Relaxed surfaces of ReIrGa5Si (C2/m)

Miller indices refer to the conventional cell with roughly a = 9.1 Å, b = 9.2 Å, c = 6.7 Å, beta = 88.0°. A slab's termination, or an adsorbate's site, needn't be the most stable one. Unless it was free, the lattice is the bulk crystal's, which may come from another functional.

A (001) slab (40 Ga, 8 Ir, 8 Re and 8 Si atoms), relaxed in r2SCAN with the first 30 atoms held:
64
Lattice="8.999 0 0 0 9.3409 0 0 0 26.4866" pbc="T T F"
Ga 2.25 2.335 10.625
Ga 6.749 2.335 10.625
Ga 2.25 7.006 10.625
Ga 6.749 7.006 10.625
Re 6.01 0 10.71
Re 1.51 4.67 10.71
Ga 4.418 1.412 12.225
Ga 8.917 3.258 12.225
Ga 8.917 6.083 12.225
Ga 4.418 7.929 12.225
Ga 1.257 0 12.31
Ga 5.757 4.67 12.31
Si 7.546 0 12.497
Si 3.046 4.67 12.497
Ir 8.856 1.459 13.99
Ga 2.107 2.335 13.99
Ga 6.606 2.335 13.99
Ir 4.356 3.212 13.99
Ir 4.356 6.129 13.99
Ga 2.107 7.006 13.99
Ga 6.606 7.006 13.99
Ir 8.856 7.882 13.99
Si 1.167 0 15.483
Si 5.667 4.67 15.483
Ga 7.455 0 15.669
Ga 2.956 4.67 15.669
Ga 4.295 1.412 15.755
Ga 8.795 3.258 15.755
Ga 8.795 6.083 15.755
Ga 4.295 7.929 15.755
Ga 6.891 2.293 7.162
Ga 2.391 2.377 7.162
Ga 2.39 6.963 7.16
Ga 6.89 7.048 7.16
Ir 0.182 1.432 7.542
Ir 4.681 3.239 7.542
Ir 4.68 6.103 7.542
Ir 0.181 7.909 7.542
Si 1.57 -0.001 8.713
Si 6.069 4.671 8.713
Ga 7.585 0 8.803
Ga 3.085 4.671 8.803
Ga 4.566 1.379 9.002
Ga 0.066 3.292 9.002
Ga 0.065 6.048 9.002
Ga 4.565 7.963 9.002
Re 2.995 0 10.602
Re 7.495 4.67 10.602
Re 7.187 4.82 17.224
Re 2.687 9.192 17.224
Re 5.763 0.161 17.43
Re 1.264 4.509 17.43
Ga 1.636 2.044 17.539
Ga 6.135 2.626 17.539
Ga 2.222 6.778 17.629
Ga 6.721 7.233 17.629
Si 7.694 0.781 18.715
Ga 3.94 1.518 18.726
Ga 8.44 3.152 18.726
Si 3.194 3.89 18.715
Ga 5.139 5.295 18.68
Ga 8.875 6.206 18.743
Ga 4.376 7.806 18.743
Ga 0.64 8.717 18.68

A (001) slab (40 Ga, 8 Ir, 8 Re and 8 Si atoms), relaxed in r2SCAN with the first 24 atoms held:
64
Lattice="6.4853 0 0 0.4834 12.9615 0 0 0 27.9797" pbc="T T F"
Ga 3.143 0.103 12.497
Ir 0.951 1.115 12.497
Ga 6.507 3.344 12.497
Ir 5.577 5.572 12.497
Ga 3.385 6.584 12.497
Ir 1.193 7.596 12.497
Ga 6.748 9.824 12.497
Ir 5.819 12.052 12.497
Si 1.051 5.64 13.99
Si 1.293 12.121 13.99
Ga 5.414 1.112 14.176
Ga 5.656 7.592 14.176
Ga 2.205 2.408 14.262
Ga 4.239 4.368 14.262
Ga 2.446 8.888 14.262
Ga 4.48 10.848 14.262
Re 2.117 4.534 15.776
Re 2.359 11.015 15.776
Ga 3.044 0.206 15.862
Re 4.212 2.359 15.947
Ga 6.407 3.447 15.862
Ga 3.286 6.687 15.862
Re 4.454 8.84 15.947
Ga 6.649 9.927 15.862
Ga 2.984 8.747 7.392
Ga 4.068 4.213 7.473
Ga 1.983 2.272 7.868
Ga 5.085 10.696 7.948
Ga 6.144 1.08 8.056
Si 0.838 11.832 8.188
Ga 3.486 6.5 8.537
Ga 6.304 3.642 8.615
Ga 6.716 6.452 8.573
Ga 0.697 9.266 8.57
Ga 3.248 0.027 8.823
Re 2.077 4.555 9.065
Re 2.787 10.707 9.082
Re 4.224 2.256 9.231
Re 4.929 8.398 9.155
Ga 4.236 4.413 10.609
Ga 2.651 8.655 10.593
Ga 2.135 2.413 10.661
Ga 4.751 10.677 10.658
Ga 1.374 12.058 10.728
Si 5.516 0.954 10.8
Ga 1.192 5.49 11.042
Si 5.758 7.502 11.05
Ga 2.126 2.549 17.507
Ga 4.129 4.476 17.464
Ga 2.351 8.99 17.469
Ga 4.358 10.925 17.507
Ga 0.981 5.717 17.634
Ga 1.278 12.136 17.71
Si 5.197 1.332 17.818
Si 5.49 7.774 17.76
Ir 0.716 1.33 18.972
Ir 5.627 12.291 18.972
Ir 5.371 5.825 19.078
Ir 0.955 7.799 19.082
Ga 2.932 0.285 19.306
Ga 6.311 3.554 19.327
Ga 3.164 6.774 19.416
Ga 6.596 10.069 19.385
Si 6.461 6.749 20.888

A (021) slab (30 Ga, 6 Ir, 6 Re and 6 Si atoms), relaxed in r2SCAN with the first 16 atoms held:
48
Lattice="8.999 0 0 4.2131 8.1917 0 0 0 25.3338" pbc="T T F"
Ga 8.795 2.357 11.097
Ga 6.463 4.197 11.251
Ga 10.962 4.197 11.251
Ga 4.131 6.038 11.405
Si 5.667 1.328 12.102
Ga 2.956 1.481 12.209
Ir 8.569 7.462 12.45
Ga 8.631 4.986 12.922
Re 7.203 2.796 13.121
Re 10.223 2.936 13.218
Ga 6.32 6.962 13.17
Ga 10.819 6.962 13.17
Ga 8.795 0.746 13.418
Ir 4.07 6.462 13.89
Ga 5.47 4.251 14.13
Si 2.76 4.404 14.237
Ga 4.219 5.847 7.055
Ga 6.403 6.962 7.335
Ga 10.976 6.98 7.361
Ga 8.666 7.779 7.707
Si 10.305 3.852 8.572
Ga 7.342 3.998 8.567
Ir 8.883 2.098 8.732
Ga 2.176 1.183 8.868
Ga 6.586 1.241 8.895
Ga 4.13 7.801 9.13
Re 11.764 5.475 9.296
Re 5.687 5.606 9.399
Ga 4.309 3.374 9.461
Ir 4.384 0.912 10.015
Ga 10.018 6.923 10.305
Si 7.267 7.053 10.381
Ga 8.504 7.875 14.895
Ga 6.469 1.548 15.141
Ga 1.958 1.565 15.118
Ga 8.648 3.336 15.236
Si 5.284 6.889 16.086
Ir 4.006 4.812 16.214
Ga 11.559 6.885 16.664
Re 2.789 0.14 16.85
Re 5.51 0.305 16.984
Ga 4.077 2.431 16.983
Ga 6.298 4.645 17.237
Ga 10.826 4.38 17.329
Ir 8.512 3.6 17.591
Ga 8.571 6.21 17.609
Ga 1.054 1.644 17.772
Si 7.025 1.869 17.792

A (201) slab (30 Ga, 6 Ir, 6 Re and 6 Si atoms), relaxed in r2SCAN:
48
Lattice="9.2116 0 0 -4.4757 8.0513 0 0 0 25.9615" pbc="T T F"
Ga 1.484 1.597 7.345
Ga 1.789 4.096 7.571
Ga 4.571 1.026 8.279
Ga 6.022 3.665 8.279
Re 7.027 1.306 8.54
Si 4.559 7.938 8.744
Ga 1.855 7.011 8.805
Ga -0.521 3.066 8.865
Ir 2.41 0.291 9.223
Si -1.147 6.096 9.218
Ir 5.676 5.893 9.295
Re 0.879 4.934 9.762
Ga 3.498 5.091 10.059
Ga 2.045 2.539 10.19
Ga 6.674 1.496 10.874
Ga 3.978 0.26 11.045
Ga 6.449 4.474 11.049
Ga -3.383 7.5 11.26
Ga -0.136 3.833 11.865
Ga 1.353 6.359 11.86
Re 2.48 4.012 12.249
Si 4.473 2.83 12.646
Ga 3.96 5.865 12.926
Ir 5.427 0.575 12.981
Ga 1.552 1.863 13.036
Ir 6.892 3.066 12.981
Si 7.862 0.836 13.316
Re -3.824 7.72 13.712
Ga -2.709 5.347 14.096
Ga -1.225 7.875 14.101
Ga 2.074 4.291 14.702
Ga -0.873 3.362 14.913
Ga 1.381 7.206 14.916
Ga 5.627 2.112 15.087
Ga 4.311 6.624 15.772
Ga 1.1 1.083 15.903
Re -2.24 6.769 16.2
Ir 0.743 3.377 16.667
Si -0.24 5.562 16.743
Ir 2.17 5.851 16.738
Ga 6.019 4.638 17.097
Ga 3.577 0.579 17.157
Si 3.073 3.393 17.218
Re 5.29 2.328 17.422
Ga 6.238 0.046 17.682
Ga -1.373 2.596 17.682
Ga -3.415 7.157 18.391
Ga 3.761 5.676 18.616

A (20-1) slab (30 Ga, 6 Ir, 6 Re and 6 Si atoms), relaxed in r2SCAN:
48
Lattice="9.3409 0 0 4.6705 8.2581 0 0 0 25.5205" pbc="T T F"
Ga 11.499 4.451 7.456
Si 4.444 5.406 7.56
Ga 6.261 1.445 8.221
Ga 3.177 1.392 8.278
Re 9.367 7.727 8.581
Ga 9.067 5.096 8.686
Ga 11.718 6.955 8.658
Ga 6.995 7.04 8.77
Ga 9.35 0.815 8.999
Ir 10.832 2.899 9.215
Ir 7.938 2.929 9.27
Re 4.701 6.57 9.567
Ga 6.164 4.454 9.874
Ga 3.238 4.368 10.113
Si 9.336 8.054 10.806
Ga 7.126 1.365 10.877
Ga 2.213 1.52 11.021
Si 9.393 3.408 11.057
Ga 6.18 6.99 11.64
Ga 12.549 6.988 11.636
Re 4.717 4.883 12.144
Ga 4.74 2.42 12.507
Ga 7.072 4.285 12.627
Ir 3.259 0.218 12.76
Ir 6.118 0.218 12.76
Ga 11.743 4.409 12.894
Ga 9.411 6.273 13.013
Re 9.388 3.811 13.377
Ga 1.51 1.703 13.881
Ga 7.879 1.705 13.885
Si 4.722 5.286 14.464
Ga 6.883 7.173 14.5
Ga 11.797 7.328 14.644
Si 4.665 0.639 14.714
Ga 7.909 4.325 15.408
Ga 10.834 4.239 15.647
Re 9.371 2.123 15.954
Ir 3.267 5.764 16.251
Ir 6.161 5.794 16.305
Ga 4.679 7.879 16.522
Ga 2.324 1.654 16.75
Ga 4.396 3.597 16.834
Re 4.696 0.966 16.94
Ga 7.047 1.738 16.863
Ga 7.847 7.301 17.242
Ga 10.931 7.248 17.299
Si 9.114 3.287 17.961
Ga 6.829 4.243 18.065

A (110) slab (40 Ga, 8 Ir, 8 Re and 8 Si atoms), relaxed in r2SCAN:
64
Lattice="6.736 0 0 0.3827 12.9649 0 0 0 27.4755" pbc="T T F"
Ga 1.029 0.39 7.199
Ga 1.223 6.872 7.202
Ga 1.666 4.477 8.037
Ga 1.857 10.96 8.037
Re 0.182 2.457 8.341
Ga 5.118 4.217 8.274
Re 0.374 8.94 8.341
Ga 5.31 10.7 8.274
Ga 5.02 0.887 8.653
Ga 5.211 7.37 8.653
Si 1.854 1.304 9.521
Ir 3.516 5.737 9.512
Si 2.045 7.788 9.522
Ir 3.707 12.219 9.512
Ga 3.291 3.486 10.431
Ga 3.484 9.968 10.432
Ga 6.664 3.443 10.487
Ga 6.856 9.925 10.487
Ga 1.681 5.78 11.395
Si 4.923 5.913 11.396
Ga 1.873 12.262 11.395
Si 5.114 12.396 11.396
Ir 3.149 1.322 11.551
Ir 3.341 7.805 11.552
Re 6.533 4.68 12.628
Re 6.724 11.162 12.628
Ga 5.007 2.572 12.683
Ga 5.199 9.054 12.683
Ga 1.383 2.591 12.773
Ga 1.575 9.074 12.773
Ga 3.082 0.372 13.738
Ga 6.449 0.371 13.737
Ga 3.271 6.853 13.738
Ga 6.64 6.854 13.738
Ga 4.97 4.633 14.702
Ga 5.161 11.116 14.702
Re 6.556 2.545 14.847
Ga 1.346 4.653 14.793
Re 6.747 9.027 14.847
Ga 1.537 11.136 14.792
Ir 3.204 5.902 15.924
Ir 3.395 12.385 15.923
Si 1.43 1.311 16.079
Ga 4.672 1.445 16.081
Si 1.622 7.794 16.079
Ga 4.863 7.927 16.081
Ga 3.062 3.739 17.044
Ga 6.425 3.782 16.989
Ga 3.252 10.222 17.044
Ga 6.616 10.265 16.988
Ir 2.838 1.488 17.964
Si 4.499 5.921 17.955
Ir 3.029 7.971 17.964
Si 4.691 12.402 17.953
Ga 1.333 6.338 18.823
Ga 1.525 12.82 18.823
Re 6.171 4.767 19.135
Re 6.362 11.25 19.135
Ga 1.235 3.008 19.201
Ga 1.426 9.49 19.201
Ga 4.687 2.748 19.439
Ga 4.879 9.229 19.439
Ga 5.13 0.353 20.274
Ga 5.325 6.835 20.276

A (111) slab (30 Ga, 6 Ir, 6 Re and 6 Si atoms), relaxed in r2SCAN with the first 22 atoms held:
48
Lattice="6.4853 0 0 -0.4404 9.2011 0 0 0 29.7147" pbc="T T F"
Ga 0.829 1.488 12
Ga 1.92 6.167 11.968
Ga 6.222 4.238 12.487
Ga 2.759 8.839 12.487
Ga 4.039 2.309 13.006
Ga 5.13 6.989 12.974
Re 2.031 1.043 14.12
Ir 0.667 5.758 14.117
Ga 2.005 3.646 14.44
Si 0.525 8.184 14.529
Ga 6.321 1.847 14.857
Ga 2.859 6.448 14.857
Si 5.192 4.712 15.185
Ga 4.153 0.049 15.275
Re 4.127 2.651 15.595
Ir 5.051 7.138 15.598
Ga 2.119 1.386 16.708
Ga 0.588 5.907 16.74
Ga 2.958 4.057 17.227
Ga 5.98 8.658 17.227
Ga 5.328 2.207 17.715
Ga 3.797 6.729 17.746
Ga -0.019 9.108 7.629
Ga -0.001 6.489 7.697
Ga 2.935 3.967 7.84
Ga 4.02 6.472 8.33
Re 1.789 5.768 9.401
Ir 0.909 1.272 9.556
Ga 3.239 2.066 9.592
Si 0.663 3.666 9.633
Ga 1.865 8.413 9.699
Ga 6.137 6.605 10.303
Si 5.388 0.279 10.362
Ga 3.907 4.721 10.518
Ir 5.283 2.675 10.902
Re 3.912 7.395 10.897
Ir 0.852 1.03 18.821
Re 1.79 5.483 18.814
Ga 1.744 8.145 19.242
Si 0.755 3.428 19.366
Ga 6.025 5.991 19.531
Si 5.409 0.043 20.001
Ga 2.935 1.568 19.975
Ir 5.183 2.41 20.061
Ga 3.817 4.475 20.108
Re 3.939 7.129 20.254
Ga 1.818 6.696 21.465
Ga 5.778 7.082 21.868
